Relaxed structures: Pm-3m CsHgF3(100) on Fd-3m Ge(100)

4 cells of CsHgF3(100) on 5 of Ge(100), with [001] along [01-3]; the film is strained by −2.2% and −2.2% in the plane and +2.3% along its normal. The learned potential PET-MAD placed the film on the substrate, for up to three pairs of terminations. DFT then relaxed up to 6 Å on each side of the interface, with the rest of the substrate held and the rest of the film rigid, and the same atoms of each slab alone.

The interface (20 Cs, 60 F, 80 Ge, 10 H and 20 Hg atoms), relaxed in r2SCAN+rVV10:
190
Lattice="4.0008 8.0016 0 -8.0016 4.0008 0 0 0 60.48" pbc="T T F"
H -2.807 2.016 7.573
H -1.188 2.007 7.578
H -6.807 6.016 7.573
H -5.189 6.008 7.578
H -2.807 6.016 7.573
H -1.188 6.008 7.578
H 1.194 6.016 7.573
H 2.812 6.008 7.578
H -2.807 10.017 7.573
H -1.188 10.009 7.578
Ge -3.996 2.009 8.518
Ge 0.005 2.009 8.518
Ge -3.996 6.01 8.518
Ge 0.005 6.01 8.518
Ge -3.996 10.011 8.518
Ge 0.003 0.008 9.895
Ge -3.997 4.009 9.895
Ge 0.003 4.009 9.895
Ge -3.997 8.01 9.895
Ge 0.003 8.01 9.895
Ge -5.998 4.005 11.304
Ge -1.997 4.005 11.304
Ge 2.004 4.005 11.304
Ge -1.997 8.006 11.304
Ge 2.004 8.006 11.304
Ge -1.999 2.005 12.725
Ge -6 6.005 12.725
Ge -1.999 6.005 12.725
Ge 2.001 6.005 12.725
Ge -2 10.006 12.725
Ge -4.001 2 14.142
Ge 0 2 14.142
Ge -4.001 6.001 14.142
Ge 0 6.001 14.142
Ge -4.001 10.002 14.142
Ge 0 0 15.556
Ge -4.001 4.001 15.556
Ge 0 4.001 15.556
Ge -4.001 8.002 15.556
Ge 0 8.002 15.556
Ge -6.001 4.001 16.971
Ge -2 4.001 16.971
Ge 2 4.001 16.971
Ge -2 8.002 16.971
Ge 2 8.002 16.971
Ge -2 2 18.385
Ge -6.001 6.001 18.385
Ge -2 6.001 18.385
Ge 2 6.001 18.385
Ge -2 10.002 18.385
Ge -4.001 2 19.8
Ge 0 2 19.8
Ge -4.001 6.001 19.8
Ge 0 6.001 19.8
Ge -4.001 10.002 19.8
Ge 0 0 21.214
Ge -4.001 4.001 21.214
Ge 0 4.001 21.214
Ge -4.001 8.002 21.214
Ge 0 8.002 21.214
Ge -6.001 4.001 22.629
Ge -2 4.001 22.629
Ge 2 4.001 22.629
Ge -2 8.002 22.629
Ge 2 8.002 22.629
Ge -2 2 24.043
Ge -6.001 6.001 24.043
Ge -2 6.001 24.043
Ge 2 6.001 24.043
Ge -2 10.002 24.043
Ge -4.011 2.023 25.43
Ge 0.002 5.927 25.431
Ge 0.017 1.988 25.473
Ge -4.003 6.087 25.452
Ge -3.998 9.992 25.51
Ge 0.025 7.959 26.736
Ge -4.056 4.078 26.783
Ge -7.969 4.007 26.924
Ge 0.021 3.963 26.925
Ge -3.983 8.012 27.015
Ge -2.091 3.954 28.191
Ge 1.947 8.052 28.211
Ge -5.942 3.977 28.332
Ge -1.826 7.991 28.292
Ge -6.026 7.918 28.457
Ge -2.794 1.998 29.487
Ge -1.848 5.889 29.586
Ge 2.175 6.093 29.642
Ge -1.264 9.989 29.578
F -0.181 2.153 29.841
F -4.041 10.073 29.767
Ge -6.433 5.871 29.939
Hg -3.721 6.566 31.049
F -2.355 1.911 31.23
F -6.657 4.609 31.23
F -6.139 6.986 31.398
Hg -0.747 4.834 31.608
Hg 1.484 7.065 31.832
Hg -2.102 9.838 31.863
F -0.639 7.803 32.013
F -3.762 8.307 32.413
F -2.902 4.898 32.554
F -0.351 4.055 33.645
Cs 0.472 1.036 33.986
F 1.563 7.779 33.974
F -2.455 10.137 34.043
Cs -3.517 2.82 34.144
Cs 2.397 4.799 34.339
F -4.803 5.971 34.268
Cs -1.805 6.891 34.356
F -1.625 1.888 36.434
F 1.376 2.888 36.434
F -5.626 3.888 36.434
Hg -0.625 3.888 36.434
F -2.625 4.888 36.434
Hg -4.626 5.889 36.434
F 0.375 5.889 36.434
F 3.376 6.889 36.434
F -3.625 7.889 36.434
Hg 1.376 7.889 36.434
F -0.625 8.889 36.434
Hg -2.625 9.889 36.434
Cs 0.375 0.888 38.772
Cs -3.625 2.888 38.772
F -0.625 3.888 38.772
Cs 2.376 4.888 38.772
F -4.626 5.889 38.772
Cs -1.625 6.889 38.772
F 1.376 7.889 38.772
F -2.625 9.889 38.772
F -1.625 1.888 41.11
F 1.376 2.888 41.11
F -5.626 3.888 41.11
Hg -0.625 3.888 41.11
F -2.625 4.888 41.11
Hg -4.626 5.889 41.11
F 0.375 5.889 41.11
F 3.376 6.889 41.11
F -3.625 7.889 41.11
Hg 1.376 7.889 41.11
F -0.625 8.889 41.11
Hg -2.625 9.889 41.11
Cs 0.375 0.888 43.449
Cs -3.625 2.888 43.449
F -0.625 3.888 43.449
Cs 2.376 4.888 43.449
F -4.626 5.889 43.449
Cs -1.625 6.889 43.449
F 1.376 7.889 43.449
F -2.625 9.889 43.449
F -1.625 1.888 45.787
F 1.376 2.888 45.787
F -5.626 3.888 45.787
Hg -0.625 3.888 45.787
F -2.625 4.888 45.787
Hg -4.626 5.889 45.787
F 0.375 5.889 45.787
F 3.376 6.889 45.787
F -3.625 7.889 45.787
Hg 1.376 7.889 45.787
F -0.625 8.889 45.787
Hg -2.625 9.889 45.787
Cs 0.372 0.887 48.089
Cs -3.629 2.887 48.089
F -0.627 3.888 48.122
Cs 2.372 4.888 48.089
F -4.628 5.888 48.122
Cs -1.629 6.888 48.089
F 1.374 7.889 48.122
F -2.627 9.889 48.122
F -1.631 1.895 50.422
F 1.368 2.882 50.424
F -5.632 3.895 50.422
F -2.633 4.883 50.424
F 0.369 5.895 50.422
F 3.368 6.883 50.424
F -3.632 7.896 50.422
F -0.633 8.883 50.424
Hg -0.627 3.894 50.465
Hg -4.628 5.895 50.465
Hg 1.373 7.895 50.465
Hg -2.627 9.896 50.465
Cs 0.371 0.892 52.597
Cs -3.63 2.893 52.597
Cs 2.371 4.893 52.597
Cs -1.63 6.894 52.597
F -0.632 3.895 52.762
F -4.633 5.896 52.762
F 1.368 7.896 52.762
F -2.633 9.896 52.762

The strained slab of Pm-3m CsHgF3(100) alone (20 Cs, 60 F and 20 Hg atoms), relaxed in r2SCAN+rVV10:
100
Lattice="4.0008 8.0016 0 -8.0016 4.0008 0 0 0 34.56" pbc="T T F"
F -1.461 2.105 6.787
F -5.68 3.74 6.81
Hg -0.569 3.922 6.793
F -2.766 5.003 6.795
F 0.322 5.74 6.807
Hg -4.569 5.922 6.793
F -6.373 6.841 6.803
F 3.235 7.004 6.799
Hg 1.432 7.923 6.794
F -3.462 8.106 6.785
F -0.372 8.842 6.802
Hg -2.57 9.924 6.793
Cs 0.433 0.919 9.182
Cs -3.568 2.92 9.182
F -0.57 3.916 9.17
Cs 2.433 4.92 9.183
F -4.567 5.92 9.171
Cs -1.568 6.92 9.182
F 1.432 7.921 9.172
F -2.571 9.915 9.17
F -1.567 1.917 11.49
F 1.434 2.918 11.49
F -5.567 3.918 11.49
Hg -0.566 3.918 11.49
F -2.567 4.918 11.49
Hg -4.567 5.918 11.49
F 0.434 5.918 11.49
F 3.434 6.918 11.49
F -3.567 7.919 11.49
Hg 1.434 7.919 11.49
F -0.566 8.919 11.49
Hg -2.567 9.919 11.49
Cs 0.434 0.917 13.829
Cs -3.567 2.918 13.829
F -0.566 3.918 13.829
Cs 2.434 4.918 13.829
F -4.567 5.918 13.829
Cs -1.567 6.918 13.829
F 1.434 7.919 13.829
F -2.567 9.919 13.829
F -1.567 1.917 16.167
F 1.434 2.918 16.167
F -5.567 3.918 16.167
Hg -0.566 3.918 16.167
F -2.567 4.918 16.167
Hg -4.567 5.918 16.167
F 0.434 5.918 16.167
F 3.434 6.918 16.167
F -3.567 7.919 16.167
Hg 1.434 7.919 16.167
F -0.566 8.919 16.167
Hg -2.567 9.919 16.167
Cs 0.434 0.917 18.505
Cs -3.567 2.918 18.505
F -0.566 3.918 18.505
Cs 2.434 4.918 18.505
F -4.567 5.918 18.505
Cs -1.567 6.918 18.505
F 1.434 7.919 18.505
F -2.567 9.919 18.505
F -1.567 1.917 20.844
F 1.434 2.918 20.844
F -5.567 3.918 20.844
Hg -0.566 3.918 20.844
F -2.567 4.918 20.844
Hg -4.567 5.918 20.844
F 0.434 5.918 20.844
F 3.434 6.918 20.844
F -3.567 7.919 20.844
Hg 1.434 7.919 20.844
F -0.566 8.919 20.844
Hg -2.567 9.919 20.844
Cs 0.43 0.916 23.145
Cs -3.571 2.917 23.145
Cs 2.43 4.917 23.145
Cs -1.57 6.918 23.145
F -0.568 3.917 23.179
F -4.569 5.918 23.179
F 1.432 7.918 23.179
F -2.569 9.919 23.179
F -1.573 1.924 25.478
F 1.426 2.912 25.48
F -5.574 3.925 25.478
Hg -0.568 3.924 25.522
F -2.575 4.912 25.48
Hg -4.569 5.924 25.522
F 0.428 5.925 25.478
F 3.427 6.913 25.48
F -3.573 7.925 25.478
Hg 1.432 7.925 25.522
F -0.574 8.913 25.48
Hg -2.569 9.925 25.522
Cs 0.429 0.922 27.654
Cs -3.572 2.922 27.654
Cs 2.429 4.923 27.654
Cs -1.571 6.923 27.654
F -0.574 3.925 27.818
F -4.575 5.925 27.818
F 1.426 7.926 27.818
F -2.575 9.926 27.818

The interface (20 Cs, 60 F, 80 Ge, 10 H and 20 Hg atoms), relaxed in r2SCAN+rVV10:
190
Lattice="4.0008 8.0016 0 -8.0016 4.0008 0 0 0 60.48" pbc="T T F"
H -2.807 2.016 7.011
H -1.188 2.007 7.016
H -6.807 6.016 7.011
H -5.189 6.008 7.016
H -2.807 6.016 7.011
H -1.188 6.008 7.016
H 1.194 6.016 7.011
H 2.812 6.008 7.016
H -2.807 10.017 7.011
H -1.188 10.009 7.016
Ge -3.996 2.009 7.955
Ge 0.005 2.009 7.955
Ge -3.996 6.01 7.955
Ge 0.005 6.01 7.955
Ge -3.996 10.011 7.955
Ge 0.003 0.008 9.333
Ge -3.997 4.009 9.333
Ge 0.003 4.009 9.333
Ge -3.997 8.01 9.333
Ge 0.003 8.01 9.333
Ge -5.998 4.005 10.742
Ge -1.997 4.005 10.742
Ge 2.004 4.005 10.742
Ge -1.997 8.006 10.742
Ge 2.004 8.006 10.742
Ge -1.999 2.005 12.163
Ge -6 6.005 12.163
Ge -1.999 6.005 12.163
Ge 2.001 6.005 12.163
Ge -2 10.006 12.163
Ge -4.001 2 13.58
Ge 0 2 13.58
Ge -4.001 6.001 13.58
Ge 0 6.001 13.58
Ge -4.001 10.002 13.58
Ge 0 0 14.994
Ge -4.001 4.001 14.994
Ge 0 4.001 14.994
Ge -4.001 8.002 14.994
Ge 0 8.002 14.994
Ge -6.001 4.001 16.409
Ge -2 4.001 16.409
Ge 2 4.001 16.409
Ge -2 8.002 16.409
Ge 2 8.002 16.409
Ge -2 2 17.823
Ge -6.001 6.001 17.823
Ge -2 6.001 17.823
Ge 2 6.001 17.823
Ge -2 10.002 17.823
Ge -4.001 2 19.238
Ge 0 2 19.238
Ge -4.001 6.001 19.238
Ge 0 6.001 19.238
Ge -4.001 10.002 19.238
Ge 0 0 20.652
Ge -4.001 4.001 20.652
Ge 0 4.001 20.652
Ge -4.001 8.002 20.652
Ge 0 8.002 20.652
Ge -6.001 4.001 22.067
Ge -2 4.001 22.067
Ge 2 4.001 22.067
Ge -2 8.002 22.067
Ge 2 8.002 22.067
Ge -2 2 23.481
Ge -6.001 6.001 23.481
Ge -2 6.001 23.481
Ge 2 6.001 23.481
Ge -2 10.002 23.481
Ge -4.002 2.008 24.949
Ge 0.009 2.079 24.887
Ge -3.998 5.918 24.881
Ge 0.002 6.071 24.887
Ge -4.009 9.93 24.885
Ge 3.988 7.998 26.182
Ge 0.004 4.12 26.311
Ge -4.032 7.886 26.303
Ge -3.979 3.988 26.415
Ge -0.005 8.017 26.399
Ge -6.072 4.162 27.747
Ge 2.081 7.941 27.721
Ge -1.941 4.135 27.813
Ge -2.035 7.849 27.801
Ge -6.028 7.929 27.766
Ge -2.968 10.013 28.431
Ge -1.175 2.015 28.826
Ge 2.651 5.939 29.058
Ge -6.642 6.03 29.285
Ge -2.375 5.992 29.499
F -0.725 6.081 30.36
F -1.964 1.98 30.493
Cs 1.534 7.576 32.22
Cs -0.363 3.659 32.319
Cs -2.871 9.775 32.347
F -7.578 4.628 32.465
Cs -4.816 5.759 32.487
F -5.561 8.655 32.474
F -0.647 8.697 33.903
F -2.573 4.663 34.133
F -1.702 1.677 34.547
F -5.551 3.613 34.596
F 0.361 5.785 34.586
F -3.534 7.656 34.586
Hg -3.618 2.647 34.664
Hg -7.629 4.68 34.7
Hg -1.591 6.706 34.665
Hg -5.617 8.682 34.72
F -4.566 10.654 34.798
F -6.636 6.686 34.851
F -3.611 2.659 36.98
F -7.616 4.68 36.981
F -1.599 6.695 36.981
F -5.61 8.68 36.994
Cs -0.611 3.679 37.059
Cs -4.615 5.678 37.067
Cs 1.416 7.669 37.07
Cs -2.623 9.69 37.075
F -1.608 1.678 39.332
Hg -3.608 2.678 39.332
F -5.609 3.679 39.332
Hg -7.609 4.679 39.332
F -2.608 4.679 39.332
F 0.393 5.679 39.332
F -6.609 6.679 39.332
Hg -1.608 6.679 39.332
F -3.608 7.679 39.332
Hg -5.609 8.68 39.332
F -0.607 8.68 39.332
F -4.608 10.68 39.332
F -3.608 2.678 41.67
Cs -0.608 3.679 41.67
F -7.609 4.679 41.67
Cs -4.608 5.679 41.67
F -1.608 6.679 41.67
Cs 1.393 7.679 41.67
F -5.609 8.68 41.67
Cs -2.608 9.68 41.67
F -1.608 1.678 44.009
Hg -3.608 2.678 44.009
F -5.609 3.679 44.009
Hg -7.609 4.679 44.009
F -2.608 4.679 44.009
F 0.393 5.679 44.009
F -6.609 6.679 44.009
Hg -1.608 6.679 44.009
F -3.608 7.679 44.009
Hg -5.609 8.68 44.009
F -0.607 8.68 44.009
F -4.608 10.68 44.009
F -3.608 2.678 46.347
Cs -0.608 3.679 46.347
F -7.609 4.679 46.347
Cs -4.608 5.679 46.347
F -1.608 6.679 46.347
Cs 1.393 7.679 46.347
F -5.609 8.68 46.347
Cs -2.608 9.68 46.347
F -1.608 1.678 48.685
Hg -3.608 2.678 48.685
F -5.609 3.679 48.685
Hg -7.609 4.679 48.685
F -2.608 4.679 48.685
F 0.393 5.679 48.685
F -6.609 6.679 48.685
Hg -1.608 6.679 48.685
F -3.608 7.679 48.685
Hg -5.609 8.68 48.685
F -0.607 8.68 48.685
F -4.608 10.68 48.685
F -3.613 2.676 51.003
Cs -0.612 3.677 51.042
F -7.614 4.676 51.003
Cs -4.613 5.677 51.042
F -1.613 6.676 51.003
Cs 1.388 7.677 51.042
F -5.614 8.677 51.003
Cs -2.612 9.678 51.042
F -1.611 1.677 53.341
F -5.612 3.677 53.341
F -2.61 4.679 53.347
F 0.39 5.678 53.341
F -6.611 6.679 53.347
F -3.611 7.678 53.341
F -0.61 8.68 53.347
F -4.611 10.68 53.347
Hg -3.611 2.679 53.359
Hg -7.612 4.679 53.359
Hg -1.611 6.68 53.359
Hg -5.611 8.68 53.359

The strained slab of Pm-3m CsHgF3(100) alone (20 Cs, 60 F and 20 Hg atoms), relaxed in r2SCAN+rVV10:
100
Lattice="4.0008 8.0016 0 -8.0016 4.0008 0 0 0 34.56" pbc="T T F"
F -3.61 2.689 6.813
F -7.608 4.687 6.814
F -1.604 6.691 6.814
F -5.604 8.69 6.813
Cs -0.603 3.689 6.979
Cs -4.603 5.687 6.98
Cs 1.395 7.69 6.98
Cs -2.605 9.691 6.981
F -1.612 1.672 9.141
Hg -3.604 2.689 9.095
Hg -7.605 4.689 9.094
F -2.594 4.683 9.146
F 0.4 5.694 9.147
F -6.616 6.695 9.149
Hg -1.603 6.689 9.095
F -3.612 7.671 9.147
Hg -5.603 8.689 9.094
F -5.602 3.694 9.152
F -0.618 8.696 9.153
F -4.595 10.685 9.154
F -3.6 2.686 11.427
F -7.606 4.688 11.427
F -1.603 6.685 11.427
F -5.603 8.686 11.428
Cs -0.601 3.686 11.458
Cs -4.603 5.687 11.458
Cs 1.399 7.686 11.458
Cs -2.604 9.688 11.458
F -1.601 1.683 13.755
Hg -3.601 2.683 13.755
F -5.601 3.684 13.755
Hg -7.602 4.684 13.755
F -2.601 4.684 13.755
F 0.4 5.684 13.755
F -6.602 6.684 13.755
Hg -1.601 6.684 13.755
F -3.601 7.684 13.755
Hg -5.601 8.685 13.755
F -0.6 8.685 13.755
F -4.601 10.685 13.755
F -3.601 2.683 16.093
Cs -0.6 3.684 16.093
F -7.602 4.684 16.093
Cs -4.601 5.684 16.093
F -1.601 6.684 16.093
Cs 1.4 7.684 16.093
F -5.601 8.685 16.093
Cs -2.601 9.685 16.093
F -1.601 1.683 18.431
Hg -3.601 2.683 18.431
F -5.601 3.684 18.431
Hg -7.602 4.684 18.431
F -2.601 4.684 18.431
F 0.4 5.684 18.431
F -6.602 6.684 18.431
Hg -1.601 6.684 18.431
F -3.601 7.684 18.431
Hg -5.601 8.685 18.431
F -0.6 8.685 18.431
F -4.601 10.685 18.431
F -3.601 2.683 20.77
Cs -0.6 3.684 20.77
F -7.602 4.684 20.77
Cs -4.601 5.684 20.77
F -1.601 6.684 20.77
Cs 1.4 7.684 20.77
F -5.601 8.685 20.77
Cs -2.601 9.685 20.77
F -1.601 1.683 23.108
Hg -3.601 2.683 23.108
F -5.601 3.684 23.108
Hg -7.602 4.684 23.108
F -2.601 4.684 23.108
F 0.4 5.684 23.108
F -6.602 6.684 23.108
Hg -1.601 6.684 23.108
F -3.601 7.684 23.108
Hg -5.601 8.685 23.108
F -0.6 8.685 23.108
F -4.601 10.685 23.108
F -3.606 2.681 25.426
F -7.607 4.681 25.426
F -1.606 6.681 25.426
F -5.606 8.682 25.426
Cs -0.605 3.682 25.465
Cs -4.606 5.682 25.465
Cs 1.396 7.682 25.465
Cs -2.605 9.683 25.465
F -1.604 1.682 27.763
Hg -3.604 2.684 27.781
F -5.604 3.682 27.763
Hg -7.605 4.684 27.781
F -2.603 4.684 27.77
F 0.397 5.683 27.763
F -6.604 6.684 27.77
Hg -1.603 6.685 27.781
F -3.604 7.683 27.763
Hg -5.604 8.685 27.781
F -0.602 8.685 27.77
F -4.603 10.685 27.77
